Relaxed surfaces of Ba5Se5Na2In8 (I4/mmm)

Miller indices refer to the conventional cell with roughly a = 4.7 Å, c = 58.8 Å. A slab's termination, or an adsorbate's site, needn't be the most stable one. Unless it was free, the lattice is the bulk crystal's, which may come from another functional.

A (001) slab (5 Ba, 8 In, 2 Na and 5 Se atoms), relaxed in r2SCAN with the first 12 atoms held:
20
Lattice="4.6262 0 0 0 4.6262 0 0 0 42.9853" pbc="T T F"
In 0 0 13.202
In 2.313 2.313 13.537
In 2.313 0 15.874
In 0 2.313 15.874
In 0 0 17.968
Na 2.313 2.313 18.838
Ba 0 0 21.744
Se 2.313 2.313 21.763
Se 0 0 25.069
Ba 2.313 2.313 25.075
Ba 0 0 28.414
Se 2.313 2.313 28.414
Na 0 0 8.122
In 2.313 2.313 8.741
In 2.313 0 10.855
In 0 2.313 10.855
Se 0 0 31.763
Ba 2.313 2.313 31.762
Ba 0 0 35.034
Se 2.313 2.313 35.062
